Relaxed point defects in CaTa4O11 (P6322)

Each is one defect in a periodic cell, named by the atoms that it adds and removes. Nearby atoms may have rearranged, and its site needn't be the most stable one. Unless it was free, the lattice is the bulk crystal's, which may come from another functional.

One O vacancy (Ca6O65Ta24, charge +2), loosely relaxed in r2SCAN:
95
Lattice="9.3324 5.388 0 0 10.7761 0 0 0 12.2868" pbc="T T T"
Ta 4.18 3.56 0
O 4.333 5.415 0.034
Ta 7.223 5.377 0
O 5.575 11.821 0.036
Ta 7.267 12.592 0
O 8.767 15.119 0.034
O 2.029 3.928 0.068
O 8.612 7.05 0.069
O 8.014 10.573 0.065
O 6.228 14.366 0.299
O 3.111 8.976 0.435
O 1.451 2.116 1.899
O 4.128 3.065 1.869
O 0.546 5.582 1.893
O 6.817 5.67 1.87
O 4.673 7.451 1.893
O 1.007 8.39 1.892
O 7.331 8.464 1.896
O 3.656 11.093 1.896
O 7.723 12.813 1.868
Ta 3.1 1.816 3.082
Ta 6.249 7.183 3.082
Ca 3.112 8.978 3.108
Ta 9.318 12.547 3.08
Ca 6.223 14.368 3.103
Ca 0.002 3.588 3.248
O 2.109 3.062 4.24
O 5.656 5.697 4.208
O 1.583 7.396 4.206
O 7.822 7.418 4.239
O 5.245 8.446 4.208
O 2.507 11.092 4.21
O 8.738 11.067 4.239
O 4.683 12.821 4.206
O 8.328 13.806 4.206
O 0.001 3.589 5.736
O 3.112 8.978 5.68
O 6.221 14.366 5.683
O 1.59 5.389 6.149
Ta 5.361 5.391 6.143
O 3.888 6.714 6.12
Ta 2.002 7.319 6.128
Ta 5.11 8.854 6.13
O 0.766 9.431 6.119
O 6.985 9.456 6.149
Ta 2.225 10.773 6.131
O 4.68 10.784 6.121
Ta 5.096 12.721 6.142
Ta 8.214 14.217 6.141
O 0.756 1.306 6.15
Ta 2.009 3.471 6.167
O 3.9 4.047 6.152
O 7.777 5.376 6.153
Ta 8.223 7.307 6.166
Ta 8.443 10.777 6.168
O 6.989 12.122 6.153
O 3.107 1.793 6.573
O 0.004 7.179 6.571
O 6.224 7.186 6.574
O 2.109 7.718 8.047
O 4.707 8.744 8.048
O 2.52 10.476 8.048
O 1.596 3.351 8.075
O 5.641 5.087 8.066
O 8.325 7.722 8.075
O 8.748 10.482 8.076
O 5.218 13.113 8.064
O 7.814 14.125 8.066
Ta 0.002 3.591 9.228
Ca 6.214 7.167 9.176
Ta 3.113 8.978 9.18
Ca 3.13 12.57 9.177
Ca 9.325 12.587 9.176
Ta 6.225 14.365 9.217
O 1.012 2.34 10.398
O 4.617 3.395 10.393
O 0.574 5.094 10.401
O 6.859 5.078 10.394
O 4.111 7.711 10.366
O 1.52 8.743 10.369
O 7.745 8.727 10.399
O 3.708 10.475 10.365
O 7.194 13.066 10.394
O 6.197 7.073 11.866
O 3.222 12.605 11.865
O 9.249 12.656 11.872
O 2.263 6.814 12.247
O 5.405 9.323 12.247
O 1.68 10.799 12.248
Ta 1.215 1.86 12.28
Ta 0.899 5.513 12.278
Ta 4.24 7.361 12.274
Ta 1.148 8.812 12.276
Ta 7.22 8.794 12.277
Ta 3.937 10.762 12.275

One O vacancy (Ca6O65Ta24), loosely relaxed in r2SCAN:
95
Lattice="9.3324 5.388 0 0 10.7761 0 0 0 12.2868" pbc="T T T"
Ta 4.255 3.454 0.001
Ta 0.895 5.396 0.001
Ta 7.218 5.391 0
O 2.322 6.75 0.001
Ta 1.154 8.76 0.007
O 5.404 9.368 0.007
O 7.655 10.765 0.003
O 5.407 12.16 0.002
Ta 7.287 12.675 0.001
O 8.703 14.941 0.011
O 6.259 3.621 0.395
O 3.079 9.002 0.406
O 9.31 9.009 0.439
O 1.521 1.987 1.917
O 4.12 3.067 1.915
O 0.583 5.695 1.908
O 6.825 5.681 1.904
O 4.611 7.422 1.92
O 7.226 8.432 1.911
O 1.018 8.461 1.943
O 3.725 11.065 1.936
O 7.742 12.832 1.901
Ca 6.226 3.601 3.071
Ta 6.216 7.174 3.064
Ca 3.111 8.989 3.086
Ca 9.327 8.968 3.074
Ta 3.124 12.562 3.069
Ta 9.331 12.582 3.076
O 2.104 3.056 4.218
O 5.634 5.673 4.223
O 1.59 7.422 4.235
O 7.812 7.42 4.222
O 5.217 8.439 4.226
O 2.53 11.07 4.234
O 8.745 11.071 4.223
O 4.716 12.816 4.228
O 8.317 13.833 4.228
O 0 3.589 5.713
O 6.221 3.591 5.731
O 3.112 8.979 5.725
O 0.76 1.323 6.143
Ta 2.001 3.461 6.133
O 3.879 4.06 6.142
O 1.565 5.389 6.141
Ta 5.346 5.389 6.145
O 7.792 5.388 6.146
O 3.873 6.707 6.146
Ta 1.997 7.323 6.149
Ta 8.212 7.325 6.137
Ta 5.112 8.85 6.142
O 0.767 9.443 6.143
O 6.999 9.441 6.14
Ta 2.225 10.777 6.144
O 4.697 10.776 6.143
Ta 8.463 10.777 6.142
O 6.994 12.103 6.144
Ta 5.109 12.708 6.144
Ta 8.215 14.233 6.149
O 0.001 7.185 6.57
O 6.22 7.182 6.558
O 3.111 12.571 6.563
O 1.592 3.359 8.049
O 5.635 5.097 8.067
O 2.102 7.72 8.067
O 8.318 7.723 8.057
O 4.717 8.738 8.058
O 2.528 10.482 8.054
O 8.747 10.484 8.062
O 5.218 13.112 8.059
O 7.817 14.128 8.065
Ta 6.221 3.597 9.223
Ca 6.223 7.172 9.22
Ta 3.122 8.986 9.214
Ta 9.331 8.974 9.208
Ca 3.109 12.564 9.197
Ca 9.327 12.583 9.214
O 1.016 2.316 10.34
O 4.618 3.342 10.368
O 0.574 5.088 10.384
O 6.831 5.088 10.38
O 4.11 7.703 10.366
O 7.741 8.725 10.379
O 1.519 8.786 10.37
O 3.722 10.486 10.352
O 7.228 13.108 10.378
O 3.08 1.779 11.881
O 6.242 7.145 11.867
O 9.303 12.565 11.862
Ta 1.154 2.038 12.28
O 2.315 4.02 12.283
O 4.546 5.383 12.284
O 8.663 6.694 12.281
Ta 4.247 7.317 12.283
Ta 7.296 8.841 12.282
Ta 3.935 10.775 12.284

One O vacancy (Ca6O65Ta24, charge +1, atomic moments summing to 0.5 μB), loosely relaxed in r2SCAN:
95
Lattice="9.3324 5.388 0 0 10.7761 0 0 0 12.2868" pbc="T T T"
Ta 1.121 1.886 0.002
Ta 4.19 3.515 0.011
Ta 0.864 5.417 0.043
O 4.652 5.424 0.011
O 2.319 6.779 0.009
Ta 1.114 8.819 0.004
O 1.504 10.765 0.01
Ta 4.006 10.766 0.01
O 5.507 11.987 0.025
O 8.566 14.844 0.005
O 0.024 3.58 0.365
O 3.105 9.001 0.435
O 6.202 14.338 0.4
O 1.512 2.056 1.911
O 4.111 3.068 1.918
O 0.603 5.679 1.921
O 6.784 5.681 1.9
O 4.609 7.439 1.923
O 0.993 8.446 1.924
O 7.221 8.435 1.853
O 3.696 11.066 1.935
O 7.736 12.777 1.901
Ca 0.032 3.613 3.05
Ta 6.183 7.194 3.033
Ca 6.208 3.591 3.067
Ca 3.096 9.001 3.094
Ta 3.111 12.571 3.073
Ta 9.316 12.596 3.09
O 2.109 3.073 4.23
O 5.664 5.725 4.246
O 1.596 7.448 4.232
O 7.861 7.447 4.169
O 5.25 8.442 4.25
O 2.46 11.092 4.244
O 8.771 11.067 4.221
O 4.701 12.795 4.225
O 8.305 13.839 4.211
O 0.05 3.576 5.73
O 6.186 3.573 5.718
O 3.115 9.035 5.74
Ta 8.169 7.342 6.037
Ta 2.058 3.519 6.13
O 3.876 4.154 6.149
O 1.581 5.431 6.145
O 7.703 5.381 6.141
Ta 2.009 7.373 6.142
O 0.729 9.401 6.123
O 7.055 9.376 6.118
Ta 2.112 10.793 6.147
Ta 8.507 10.753 6.142
O 7.05 12.136 6.132
Ta 5.122 12.65 6.136
Ta 5.395 5.408 6.17
O 3.948 6.806 6.162
Ta 5.115 8.831 6.177
O 4.832 10.754 6.156
Ta 8.163 14.18 6.153
O 0.634 1.247 6.278
O 3.1 1.79 6.5
O 0.012 7.178 6.584
O 6.288 7.204 6.734
O 1.577 3.315 8.03
O 2.507 10.507 8.043
O 5.193 13.089 8.044
O 5.591 5.071 8.087
O 2.096 7.747 8.06
O 4.697 8.779 8.09
O 8.735 10.442 8.054
O 7.797 14.13 8.066
Ta 3.083 9.015 9.212
Ca 3.117 12.557 9.2
Ca 9.325 12.619 9.198
Ta 6.192 14.338 9.226
Ta 0.106 3.68 9.284
Ca 6.082 7.133 9.272
O 7.793 8.629 10.233
O 0.667 5.152 10.327
O 1.062 2.325 10.366
O 4.605 3.327 10.387
O 6.794 5.062 10.366
O 4.061 7.707 10.356
O 1.49 8.764 10.366
O 3.675 10.5 10.385
O 7.21 13.08 10.367
O 6.22 7.161 11.79
O 3.129 12.578 11.93
O 9.317 12.569 11.858
Ta 7.373 8.77 12.237
O 5.442 9.359 12.237
O 7.803 10.719 12.205
O 2.358 4.139 12.281
Ta 7.095 5.355 12.277
O 8.535 6.744 12.264
Ta 4.231 7.366 12.268
Ta 7.319 12.662 12.279

Zr in place of one Ta atom (Ca6O66Ta23Zr, charge +1), loosely relaxed in r2SCAN:
96
Lattice="9.3324 5.388 0 0 10.7761 0 0 0 12.2868" pbc="T T T"
Ta 1.026 1.845 0.005
Ta 4.344 3.441 0.03
O 2.565 4.646 0.03
Ta 0.636 5.386 0.005
O 4.873 5.389 0
Ta 7.03 5.384 0.007
O 8.524 6.667 0.013
Ta 7.312 8.846 0.001
O 5.44 9.365 0.014
O 1.557 10.77 0.001
Zr 3.94 10.787 0.001
O 7.781 10.79 0
Ta 7.328 12.748 0.005
O 3.008 8.736 0.34
O 0.047 3.576 0.36
O 6.248 14.36 0.535
O 1.467 2.063 1.902
O 4.064 3.108 1.931
O 0.59 5.666 1.925
O 6.844 5.697 1.937
O 4.661 7.423 1.901
O 0.979 8.44 1.887
O 7.277 8.436 1.897
O 7.745 12.776 1.911
O 3.637 11.031 1.995
Ta 3.082 1.779 3.069
Ca 6.205 3.592 3.118
Ta 6.234 7.182 3.089
Ca 3.108 8.969 3.114
Ta 9.327 12.574 3.093
Ca 0.006 3.589 3.15
O 2.074 3.044 4.244
O 5.622 5.695 4.225
O 1.589 7.429 4.219
O 7.816 7.435 4.238
O 5.216 8.448 4.232
O 2.462 11.086 4.247
O 8.734 11.069 4.232
O 4.674 12.803 4.219
O 8.31 13.833 4.211
O 6.199 3.587 5.694
O 3.09 8.986 5.716
O 9.32 8.982 5.737
Ta 1.995 3.468 6.144
O 3.877 4.053 6.147
O 1.575 5.391 6.147
Ta 5.344 5.391 6.147
O 7.738 5.388 6.144
O 3.871 6.717 6.143
Ta 1.992 7.321 6.149
Ta 5.084 8.855 6.15
O 0.725 9.444 6.119
Ta 2.171 10.777 6.144
O 4.693 10.78 6.145
O 6.979 12.119 6.137
Ta 5.079 12.708 6.138
Ta 8.189 14.224 6.135
O 0.716 1.315 6.175
Ta 8.189 7.33 6.158
O 6.98 9.438 6.155
Ta 8.432 10.778 6.15
O 3.087 1.79 6.576
O 6.201 7.191 6.594
O 9.321 12.568 6.561
O 2.466 10.465 8.045
O 1.589 3.349 8.071
O 5.623 5.087 8.066
O 2.079 7.734 8.05
O 8.308 7.721 8.081
O 4.682 8.752 8.072
O 8.732 10.481 8.066
O 5.212 13.112 8.058
O 7.816 14.126 8.054
Ca 0.008 7.185 9.149
Ca 3.104 1.803 9.165
Ca 6.21 7.184 9.178
Ta 3.092 9.001 9.219
Ta 9.329 8.974 9.203
Ta 6.23 14.37 9.202
O 3.638 10.524 10.298
O 0.978 2.32 10.396
O 4.65 3.362 10.39
O 0.599 5.097 10.369
O 6.835 5.079 10.364
O 4.083 7.674 10.363
O 1.482 8.706 10.392
O 7.745 8.77 10.388
O 7.267 13.115 10.383
O 6.264 7.203 11.791
O 0.058 7.193 11.915
O 2.998 2.04 11.965
O 2.565 6.138 12.28
Ta 4.345 7.331 12.26
Ta 1.04 8.925 12.282
O 5.44 12.215 12.272
O 8.496 14.816 12.275

Zr in place of one Ta atom (Ca6O66Ta23Zr, atomic moments summing to 0.9 μB), loosely relaxed in r2SCAN:
96
Lattice="9.3324 5.388 0 0 10.7761 0 0 0 12.2868" pbc="T T T"
Ta 1.039 1.868 0.003
Ta 4.305 3.428 0.011
Ta 0.827 5.393 0.002
O 4.793 5.39 0.005
Ta 7.028 5.386 0.005
O 2.451 6.539 0.013
O 8.513 6.715 0.015
Ta 7.331 8.84 -0.001
Ta 1.05 8.886 0.001
O 5.45 9.355 0.013
O 1.502 10.771 0.001
Zr 3.949 10.782 0.003
O 7.734 10.774 0.004
Ta 7.327 12.704 0.006
O 0.051 3.599 0.375
O 3.039 8.864 0.402
O 6.245 14.366 0.486
O 1.491 2.06 1.903
O 4.099 3.076 1.93
O 0.574 5.667 1.921
O 6.836 5.69 1.937
O 4.653 7.423 1.918
O 0.982 8.434 1.903
O 7.27 8.434 1.913
O 7.733 12.794 1.919
O 3.674 11.042 2.015
Ca 0.006 3.59 3.11
Ca 6.209 3.589 3.089
Ta 6.236 7.186 3.082
Ca 3.105 8.978 3.095
Ta 3.1 12.556 3.064
Ta 9.322 12.563 3.081
O 2.075 3.05 4.245
O 5.63 5.689 4.23
O 1.582 7.424 4.221
O 7.82 7.433 4.24
O 5.216 8.447 4.231
O 2.467 11.086 4.248
O 8.734 11.06 4.232
O 4.682 12.814 4.232
O 8.306 13.825 4.217
O 6.201 3.587 5.708
O 3.093 8.985 5.711
O 9.322 8.98 5.744
Ta 1.996 3.47 6.143
O 1.573 5.393 6.146
Ta 5.346 5.392 6.148
O 7.75 5.385 6.148
O 3.872 6.718 6.14
Ta 1.99 7.326 6.149
Ta 5.087 8.852 6.146
O 0.734 9.436 6.119
Ta 2.18 10.777 6.144
O 4.689 10.778 6.145
Ta 8.437 10.775 6.149
O 6.979 12.113 6.139
Ta 5.083 12.707 6.143
Ta 8.193 14.221 6.135
O 0.719 1.308 6.173
O 3.876 4.06 6.151
Ta 8.194 7.327 6.159
O 6.98 9.441 6.153
O 3.089 1.793 6.573
O 6.205 7.189 6.585
O 9.32 12.566 6.557
O 2.079 7.731 8.049
O 2.47 10.467 8.042
O 1.585 3.352 8.069
O 5.628 5.088 8.065
O 8.307 7.725 8.076
O 4.687 8.743 8.059
O 8.733 10.487 8.066
O 5.211 13.109 8.059
O 7.819 14.12 8.055
Ca 3.101 1.798 9.186
Ca 0.006 7.184 9.187
Ca 6.209 7.186 9.207
Ta 3.104 9.001 9.226
Ta 9.325 8.983 9.214
Ta 6.234 14.365 9.211
O 3.669 10.52 10.279
O 0.981 2.325 10.386
O 4.647 3.352 10.376
O 0.579 5.102 10.371
O 6.83 5.082 10.36
O 4.104 7.706 10.362
O 1.503 8.711 10.39
O 7.736 8.755 10.374
O 7.258 13.112 10.379
O 6.243 7.185 11.811
O 3.027 1.934 11.912
O 0.036 7.178 11.899
O 2.475 4.288 12.282
Ta 4.296 7.355 12.281
O 5.448 12.198 12.28
O 8.525 14.84 12.277

Zr in place of one Ta atom (Ca14O154Ta55Zr, charge -1), relaxed in r2SCAN:
224
Lattice="-6.2216 0 12.2868 -9.3324 -5.388 -12.2868 -3.1108 -16.1641 0" pbc="T T T"
O -10.916 -19.512 -10.372
O -11.847 -15.87 -10.368
O -11.427 -13.106 -10.368
O -10.934 -8.745 -10.367
Ca -12.427 -17.964 -9.213
Ta -12.435 -14.369 -9.216
Ca -9.326 -12.569 -9.218
Ta -9.333 -8.98 -9.216
O -13.952 -19.51 -8.057
O -13.02 -15.869 -8.058
O -10.84 -14.122 -8.061
O -9.913 -10.49 -8.059
O -7.737 -8.738 -8.059
O -10.341 -7.725 -8.061
O -10.349 -18.499 -8.045
O -6.836 -5.081 -8.029
O -12.443 -17.958 -6.558
O -9.327 -12.573 -6.564
O -12.44 -7.184 -6.573
O -6.218 -7.183 -6.559
Ta -13.557 -19.615 -6.136
Ta -10.442 -18.095 -6.148
O -8.559 -17.489 -6.138
Ta -13.316 -16.162 -6.141
O -10.863 -16.16 -6.146
O -8.562 -14.837 -6.145
Ta -10.444 -14.231 -6.144
Ta -13.555 -12.706 -6.144
Ta -7.333 -12.707 -6.144
O -11.672 -12.106 -6.142
Ta -10.206 -10.776 -6.145
O -7.75 -10.777 -6.141
O -11.673 -9.455 -6.148
Ta -7.334 -8.84 -6.145
Ta -10.447 -7.321 -6.143
O -8.564 -6.721 -6.137
O -10.865 -5.388 -6.143
Ta -7.104 -5.385 -6.135
O -8.57 -4.06 -6.12
O -12.439 -14.365 -5.726
O -9.327 -8.983 -5.726
O -6.217 -3.59 -5.714
O -13.061 -5.693 -4.255
O -13.449 -19.208 -4.225
O -10.843 -18.203 -4.23
O -6.798 -16.453 -4.227
O -13.02 -16.445 -4.228
O -10.338 -13.835 -4.227
O -13.955 -12.821 -4.228
O -7.732 -12.826 -4.23
O -9.911 -11.075 -4.228
O -13.463 -8.438 -4.243
O -7.225 -8.445 -4.229
O -10.844 -7.45 -4.24
O -4.621 -7.438 -4.229
O -6.8 -5.681 -4.216
O -4.114 -3.049 -4.224
Ca -15.548 -19.768 -3.063
Ta -12.431 -17.95 -3.069
Ca -12.436 -14.366 -3.071
Ca -6.216 -14.37 -3.07
Ta -9.324 -12.579 -3.071
Ca -9.327 -8.99 -3.067
Ta -12.424 -7.17 -3.063
Ta -6.214 -7.187 -3.071
Ca -6.217 -3.588 -3.069
Ta -3.103 -1.796 -3.072
O -11.812 -5.673 -2.03
O -11.415 -19.2 -1.919
O -14.019 -18.172 -1.923
O -5.627 -16.456 -1.919
O -11.835 -16.441 -1.922
O -14.538 -13.831 -1.919
O -8.318 -13.844 -1.92
O -10.919 -12.816 -1.917
O -4.712 -12.807 -1.923
O -14.96 -11.068 -1.919
O -8.724 -11.089 -1.92
O -11.435 -8.466 -1.923
O -5.201 -8.447 -1.917
O -14.028 -7.426 -1.914
O -7.803 -7.437 -1.923
O -5.624 -5.684 -1.918
O -2.096 -3.056 -1.919
O -4.697 -2.036 -1.918
O -15.575 -19.704 -0.477
O -12.432 -14.359 -0.422
O -6.214 -14.37 -0.425
O -15.549 -8.98 -0.421
O -9.308 -9.016 -0.441
O -3.101 -8.979 -0.42
O -6.207 -3.595 -0.425
Ta -17.536 -19.619 -0.001
Ta -14.419 -18.11 0.001
O -16.307 -17.465 0.013
O -10.086 -17.485 -0.005
O -14.006 -16.157 -0.004
Ta -11.554 -16.152 -0.004
O -7.79 -16.164 0.002
Ta -5.334 -16.167 0
O -16.316 -14.823 0
O -10.086 -14.828 0.004
O -3.882 -14.828 -0.001
Ta -14.429 -14.234 -0.001
Ta -8.203 -14.234 0.001
Ta -11.317 -12.7 0.002
Ta -5.092 -12.716 -0.001
O -13.202 -12.107 -0.001
O -6.974 -12.113 -0.002
Ta -14.663 -10.774 0
O -10.895 -10.776 0.005
Ta -8.44 -10.788 0.004
O -4.675 -10.779 0.004
Ta -2.219 -10.778 0.001
O -13.2 -9.464 -0.014
O -6.972 -9.455 0.004
Ta -11.308 -8.827 -0.001
Ta -5.095 -8.844 0
Ta -14.426 -7.327 0.003
Ta -8.213 -7.34 -0.004
Ta -1.986 -7.319 0.001
O -10.075 -6.814 -0.011
O -3.866 -6.712 -0.001
O -14.039 -5.389 0.002
Zr -11.576 -5.388 0
O -7.8 -5.388 0
Ta -5.344 -5.39 0
O -1.568 -5.386 -0.001
O -3.871 -4.06 0
O -10.078 -3.962 0.009
Ta -1.991 -3.455 0
Ta -8.216 -3.439 0.004
Ta -5.1 -1.938 -0.001
O -0.771 -1.335 0.001
O -12.42 -17.924 0.442
O -15.545 -12.57 0.42
O -9.321 -12.577 0.423
O -3.101 -12.574 0.421
O -6.204 -7.185 0.424
O -3.109 -1.798 0.422
O -12.464 -7.235 0.48
O -14.546 -18.473 1.924
O -11.837 -15.851 1.919
O -5.627 -15.871 1.916
O -14.03 -14.117 1.917
O -7.806 -14.121 1.918
O -11.426 -13.094 1.921
O -5.202 -13.11 1.918
O -14.963 -10.483 1.917
O -8.722 -10.497 1.923
O -10.906 -8.764 1.925
O -4.696 -8.736 1.919
O -14.571 -7.715 1.925
O -8.3 -7.742 1.92
O -5.629 -5.096 1.92
O -7.805 -3.34 1.922
O -5.206 -2.332 1.917
O -11.81 -5.102 2.03
Ta -15.532 -19.77 3.064
Ca -12.44 -17.951 3.065
Ta -12.434 -14.36 3.069
Ta -6.211 -14.367 3.073
Ca -9.319 -12.573 3.073
Ta -9.319 -8.988 3.069
Ca -12.434 -7.171 3.064
Ca -6.214 -7.186 3.071
Ta -6.216 -3.592 3.072
Ca -3.109 -1.799 3.071
O -13.02 -15.864 4.228
O -6.799 -15.871 4.217
O -10.841 -14.117 4.227
O -13.447 -13.102 4.227
O -7.222 -13.106 4.227
O -9.903 -10.49 4.231
O -7.724 -8.738 4.233
O -10.327 -7.725 4.23
O -4.113 -7.72 4.227
O -6.804 -5.097 4.227
O -10.839 -3.331 4.239
O -4.625 -3.348 4.225
O -7.231 -2.334 4.226
O -12.438 -17.957 5.725
O -9.327 -12.571 5.725
O -6.217 -7.183 5.725
Ta -13.316 -16.163 6.144
O -10.863 -16.162 6.143
Ta -7.103 -16.166 6.136
O -8.566 -14.835 6.135
Ta -10.445 -14.227 6.142
Ta -7.333 -12.708 6.144
O -11.671 -12.105 6.142
O -5.452 -12.102 6.147
Ta -10.206 -10.773 6.144
O -7.751 -10.776 6.15
O -11.673 -9.451 6.138
O -5.451 -9.448 6.146
Ta -7.333 -8.842 6.145
Ta -10.444 -7.319 6.142
O -8.56 -6.717 6.146
O -10.862 -5.388 6.146
Ta -7.096 -5.386 6.143
O -4.642 -5.39 6.143
O -8.564 -4.062 6.145
Ta -10.447 -3.452 6.145
Ta -4.222 -3.452 6.147
Ta -7.334 -1.932 6.14
O -5.457 -1.33 6.121
O -12.439 -14.366 6.562
O -6.221 -14.368 6.56
O -9.327 -8.979 6.564
O -6.221 -3.592 6.558
O -10.344 -13.827 8.058
O -7.741 -12.82 8.057
O -9.916 -11.063 8.059
O -7.226 -8.44 8.063
O -6.799 -5.68 8.06
O -7.73 -2.041 8.058
Ta -9.333 -12.571 9.217
Ca -9.326 -8.979 9.217
Ta -6.215 -7.181 9.217
Ca -6.206 -3.587 9.215
O -8.351 -13.838 10.363
O -8.74 -11.068 10.369
O -7.811 -7.425 10.369

Ag in place of one Ca atom (AgCa5O66Ta24, charge +1), loosely relaxed in r2SCAN:
96
Lattice="9.3324 5.388 0 0 10.7761 0 0 0 12.2868" pbc="T T T"
Ta 4.246 3.452 0.004
Ta 7.08 5.405 0.008
O 8.54 6.765 0.042
Ta 4.225 7.334 0.012
Ta 7.314 8.845 0.034
O 5.397 12.134 0.012
O 8.574 14.89 0.001
O 1.515 10.833 0.101
O 9.315 9.041 0.291
O 3.074 8.998 0.433
O 6.232 14.366 0.421
O 0.547 5.647 1.839
O 4.12 3.079 1.926
O 6.798 5.674 1.919
O 4.592 7.409 1.918
O 1.001 8.406 1.907
O 7.152 8.442 1.888
O 3.637 11.11 1.919
O 7.735 12.793 1.914
O 1.504 2.369 1.982
Ta 0.007 7.227 3.046
Ca 6.213 3.607 3.063
Ag 0.769 4.034 3.07
Ta 6.24 7.193 3.069
Ca 3.121 8.96 3.076
Ta 3.155 12.553 3.092
O 5.603 5.658 4.22
O 1.617 7.41 4.211
O 7.779 7.356 4.249
O 5.205 8.435 4.219
O 9.025 10.889 4.159
O 2.506 11.076 4.223
O 4.671 12.829 4.233
O 8.328 13.752 4.221
O 2.056 3.036 4.303
O 3.115 8.989 5.714
O 6.215 14.321 5.709
O 0.05 3.536 5.854
O 7.031 12.051 6.041
O 7.756 5.338 6.138
Ta 5.364 5.381 6.127
O 3.895 6.741 6.148
Ta 2.002 7.346 6.134
Ta 8.211 7.293 6.102
Ta 5.117 8.816 6.131
O 0.771 9.366 6.128
O 7.024 9.397 6.095
Ta 8.504 10.708 6.15
Ta 2.195 10.764 6.146
O 4.737 10.751 6.133
O 0.712 1.212 6.178
O 3.886 4.077 6.181
O 1.6 5.39 6.189
Ta 5.138 12.655 6.168
Ta 8.199 14.194 6.158
Ta 2.032 3.486 6.281
O 0.004 7.133 6.539
O 3.113 12.559 6.528
O 6.229 7.165 6.593
O 8.698 10.445 8.043
O 2.528 10.49 8.048
O 7.813 14.072 8.049
O 1.625 3.335 8.139
O 5.643 5.058 8.058
O 2.089 7.729 8.066
O 8.318 7.671 8.073
O 4.701 8.751 8.058
O 5.231 13.055 8.052
Ta 6.215 3.593 9.229
Ca 6.193 7.163 9.214
Ta 9.239 8.919 9.212
Ta 3.113 8.972 9.196
Ca 3.115 12.554 9.238
Ca 9.321 12.581 9.191
O 0.586 5.119 10.288
O 0.957 2.302 10.384
O 4.628 3.328 10.361
O 6.814 5.079 10.369
O 4.091 7.741 10.368
O 7.697 8.748 10.353
O 1.482 8.78 10.372
O 3.649 10.503 10.378
O 7.236 13.1 10.375
O 6.21 7.195 11.835
O 3.075 1.823 11.891
O 9.324 12.581 11.892
Ta 0.907 5.399 12.147
O 2.361 4.091 12.237
O 2.352 6.721 12.248
O 7.662 10.781 12.245
Ta 1.082 1.995 12.277
O 4.675 5.389 12.278
Ta 1.089 8.889 12.256
O 5.4 9.441 12.284
Ta 3.951 10.775 12.268
Ta 7.308 12.678 12.279
